Relaxed structures from a DFT study of the reaction C(CH3)3* → H* + CH2C(CH3)2(g) (β-hydride elimination; the group's β H atom goes to a surface Ge atom that is two bonds from its site) at the two atoms of one dimer (Ge-C(CH3)3 and Ge-H) on otherwise clean Ge(001)-2×1

They can include metastable forms and reference structures, such as a clean host or a free molecule. Learned potentials proposed many of the starting structures, and made any amorphous part.

A slab (C4Ge112H42), relaxed in r2SCAN+rVV10 with the first 64 atoms held:
158
Lattice="16.001 0 0 0 16.001 0 0 0 25" pbc="T T F"
H 2 0.829 6
H 6 0.829 6
H 10.001 0.829 6
H 14.001 0.829 6
H 2 3.171 6
H 6 3.171 6
H 10.001 3.171 6
H 14.001 3.171 6
H 2 4.829 6
H 6 4.829 6
H 10.001 4.829 6
H 14.001 4.829 6
H 2 7.171 6
H 6 7.171 6
H 10.001 7.171 6
H 14.001 7.171 6
H 2 8.83 6
H 6 8.83 6
H 10.001 8.83 6
H 14.001 8.83 6
H 2 11.172 6
H 6 11.172 6
H 10.001 11.172 6
H 14.001 11.172 6
H 2 12.83 6
H 6 12.83 6
H 10.001 12.83 6
H 14.001 12.83 6
H 2 15.172 6
H 6 15.172 6
H 10.001 15.172 6
H 14.001 15.172 6
Ge 2 2 7
Ge 6 2 7
Ge 10.001 2 7
Ge 14.001 2 7
Ge 2 6 7
Ge 6 6 7
Ge 10.001 6 7
Ge 14.001 6 7
Ge 2 10.001 7
Ge 6 10.001 7
Ge 10.001 10.001 7
Ge 14.001 10.001 7
Ge 2 14.001 7
Ge 6 14.001 7
Ge 10.001 14.001 7
Ge 14.001 14.001 7
Ge 0 2 8.414
Ge 4 2 8.414
Ge 8.001 2 8.414
Ge 12.001 2 8.414
Ge 0 6 8.414
Ge 4 6 8.414
Ge 8.001 6 8.414
Ge 12.001 6 8.414
Ge 0 10.001 8.414
Ge 4 10.001 8.414
Ge 8.001 10.001 8.414
Ge 12.001 10.001 8.414
Ge 0 14.001 8.414
Ge 4 14.001 8.414
Ge 8.001 14.001 8.414
Ge 12.001 14.001 8.414
Ge 4.059 0 9.818
Ge 7.987 0 9.821
Ge 12.069 0 9.817
Ge 15.987 0 9.826
Ge 4.019 4.003 9.828
Ge 7.94 4.001 9.827
Ge 12.008 3.998 9.821
Ge 15.942 3.999 9.821
Ge 4.068 8 9.829
Ge 7.98 8.001 9.825
Ge 12.047 8 9.823
Ge 15.989 8.001 9.827
Ge 4.02 11.998 9.828
Ge 7.939 12.001 9.827
Ge 12.008 12.002 9.821
Ge 15.941 12.002 9.821
Ge 2.032 0.001 11.143
Ge 10.04 -0.001 11.13
Ge 1.97 4.002 11.143
Ge 2.035 8.001 11.148
Ge 1.97 12 11.143
Ge 9.971 4.01 11.151
Ge 10.02 8 11.15
Ge 9.971 11.987 11.15
Ge 6.023 0 11.318
Ge 14.029 0.001 11.33
Ge 5.975 4.016 11.341
Ge 13.969 3.992 11.315
Ge 6.031 8.001 11.346
Ge 14.018 8.001 11.318
Ge 5.976 11.985 11.341
Ge 13.969 12.011 11.315
Ge 1.997 2.002 12.531
Ge 10.003 1.994 12.519
Ge 1.999 5.999 12.538
Ge 9.95 6.002 12.533
Ge 1.998 10.003 12.539
Ge 9.948 9.997 12.535
Ge 1.998 14.001 12.531
Ge 10.003 14.003 12.515
Ge 5.985 1.998 12.774
Ge 13.997 2.002 12.79
Ge 6.025 6.007 12.826
Ge 14.008 5.992 12.767
Ge 6.025 9.995 12.825
Ge 14.007 10.01 12.765
Ge 5.987 14.003 12.776
Ge 13.997 14 12.791
Ge 3.909 1.874 14.127
Ge 11.908 1.856 14.128
Ge 0.084 2.127 14.125
Ge 8.077 2.108 14.091
Ge 0.076 5.859 14.124
Ge 11.904 6.026 14.069
Ge 3.914 6.136 14.136
Ge 3.914 9.867 14.135
Ge 11.903 9.98 14.067
Ge 0.075 10.137 14.124
Ge 0.085 13.869 14.126
Ge 8.081 13.893 14.089
Ge 3.909 14.13 14.127
Ge 11.907 14.15 14.126
Ge 8.123 5.937 14.166
Ge 8.12 10.064 14.17
Ge 8.979 0.001 14.906
Ge 10.949 3.949 14.927
Ge 3.012 4.006 14.916
Ge 0.953 7.998 14.894
Ge 3.013 11.998 14.915
Ge 10.949 12.057 14.925
Ge 0.984 15.998 14.912
Ge 11.202 8.004 15.338
Ge 8.704 7.999 15.418
Ge 3.373 0.001 15.74
Ge 11.371 0.002 15.747
Ge 0.617 3.995 15.743
Ge 8.565 3.969 15.693
Ge 3.322 8.002 15.738
Ge 0.618 12.002 15.743
Ge 8.569 12.034 15.695
H 11.852 8.006 16.736
H 6.166 8.779 16.842
H 6.239 7.01 16.865
C 6.607 7.917 17.353
C 8.13 7.983 17.353
H 8.369 5.829 17.629
H 8.163 10.151 17.617
H 9.813 6.769 18.032
C 8.61 9.253 18.045
H 9.698 9.359 18
C 8.721 6.768 18.059
H 6.226 7.916 18.381
H 8.417 6.782 19.113
H 8.327 9.216 19.104

A slab (C4Ge112H42), relaxed in r2SCAN+rVV10 with the first 64 atoms held:
158
Lattice="16.001 0 0 0 16.001 0 0 0 25" pbc="T T F"
H 2 0.829 6
H 6 0.829 6
H 10.001 0.829 6
H 14.001 0.829 6
H 2 3.171 6
H 6 3.171 6
H 10.001 3.171 6
H 14.001 3.171 6
H 2 4.829 6
H 6 4.829 6
H 10.001 4.829 6
H 14.001 4.829 6
H 2 7.171 6
H 6 7.171 6
H 10.001 7.171 6
H 14.001 7.171 6
H 2 8.83 6
H 6 8.83 6
H 10.001 8.83 6
H 14.001 8.83 6
H 2 11.172 6
H 6 11.172 6
H 10.001 11.172 6
H 14.001 11.172 6
H 2 12.83 6
H 6 12.83 6
H 10.001 12.83 6
H 14.001 12.83 6
H 2 15.172 6
H 6 15.172 6
H 10.001 15.172 6
H 14.001 15.172 6
Ge 2 2 7
Ge 6 2 7
Ge 10.001 2 7
Ge 14.001 2 7
Ge 2 6 7
Ge 6 6 7
Ge 10.001 6 7
Ge 14.001 6 7
Ge 2 10.001 7
Ge 6 10.001 7
Ge 10.001 10.001 7
Ge 14.001 10.001 7
Ge 2 14.001 7
Ge 6 14.001 7
Ge 10.001 14.001 7
Ge 14.001 14.001 7
Ge 0 2 8.414
Ge 4 2 8.414
Ge 8.001 2 8.414
Ge 12.001 2 8.414
Ge 0 6 8.414
Ge 4 6 8.414
Ge 8.001 6 8.414
Ge 12.001 6 8.414
Ge 0 10.001 8.414
Ge 4 10.001 8.414
Ge 8.001 10.001 8.414
Ge 12.001 10.001 8.414
Ge 0 14.001 8.414
Ge 4 14.001 8.414
Ge 8.001 14.001 8.414
Ge 12.001 14.001 8.414
Ge 4.014 0 9.827
Ge 7.939 0 9.825
Ge 12.011 0 9.828
Ge 15.936 0 9.824
Ge 4.059 3.999 9.821
Ge 7.987 3.997 9.82
Ge 12.061 3.999 9.824
Ge 15.982 4.001 9.826
Ge 4.012 8 9.824
Ge 7.951 8 9.821
Ge 12.023 8 9.821
Ge 15.935 8.001 9.826
Ge 4.059 12.002 9.821
Ge 7.988 12.004 9.82
Ge 12.061 12.002 9.824
Ge 15.983 12.001 9.826
Ge 1.967 0.002 11.145
Ge 2.03 4.002 11.142
Ge 10.026 4.004 11.142
Ge 1.967 8.001 11.146
Ge 9.982 8 11.141
Ge 2.03 12.004 11.143
Ge 10.027 11.999 11.143
Ge 9.965 0 11.155
Ge 5.974 -0.001 11.332
Ge 13.971 0 11.332
Ge 6.029 3.992 11.319
Ge 14.027 4.006 11.335
Ge 5.98 8 11.316
Ge 13.973 8 11.339
Ge 6.029 12.007 11.319
Ge 14.027 11.994 11.335
Ge 2.001 2.003 12.532
Ge 10.008 2.007 12.538
Ge 2 6 12.535
Ge 10.049 5.997 12.512
Ge 2.001 10.005 12.531
Ge 10.047 10.004 12.511
Ge 2.002 14.002 12.535
Ge 10.008 13.995 12.543
Ge 6.003 2 12.794
Ge 14.004 2.002 12.792
Ge 5.992 5.997 12.768
Ge 13.986 5.999 12.805
Ge 5.991 10.002 12.768
Ge 13.986 10.002 12.806
Ge 6.003 13.998 12.793
Ge 14.004 13.998 12.79
Ge 0.091 1.871 14.129
Ge 8.09 1.859 14.135
Ge 3.914 2.128 14.127
Ge 11.921 2.131 14.136
Ge 3.918 5.867 14.127
Ge 11.886 5.913 14.127
Ge 8.105 6.034 14.056
Ge 0.084 6.128 14.127
Ge 0.086 9.868 14.126
Ge 8.104 9.965 14.055
Ge 3.914 10.129 14.124
Ge 11.885 10.088 14.126
Ge 3.917 13.868 14.13
Ge 11.924 13.868 14.139
Ge 0.09 14.126 14.13
Ge 8.088 14.139 14.138
Ge 11.021 -0.001 14.918
Ge 0.987 4.002 14.92
Ge 9.043 3.958 14.926
Ge 3.019 7.997 14.912
Ge 0.989 11.994 14.917
Ge 9.042 12.04 14.929
Ge 3.015 15.998 14.914
Ge 11.316 8.001 15.294
Ge 8.816 7.999 15.354
Ge 8.631 -0.001 15.746
Ge 3.384 3.998 15.743
Ge 11.423 4.021 15.738
Ge 0.63 7.998 15.738
Ge 3.384 11.996 15.743
Ge 11.422 11.978 15.738
Ge 0.626 15.999 15.741
H 6.148 7.055 16.525
H 6.107 8.826 16.492
H 11.797 8.004 16.76
C 6.484 7.959 17.043
C 8.002 7.997 17.189
H 8.202 5.838 17.422
H 8.079 10.165 17.396
C 8.504 6.761 17.927
C 8.443 9.268 17.906
H 9.592 6.756 18.024
H 6.013 7.967 18.034
H 9.531 9.339 17.985
H 8.078 6.734 18.937
H 8.033 9.281 18.923
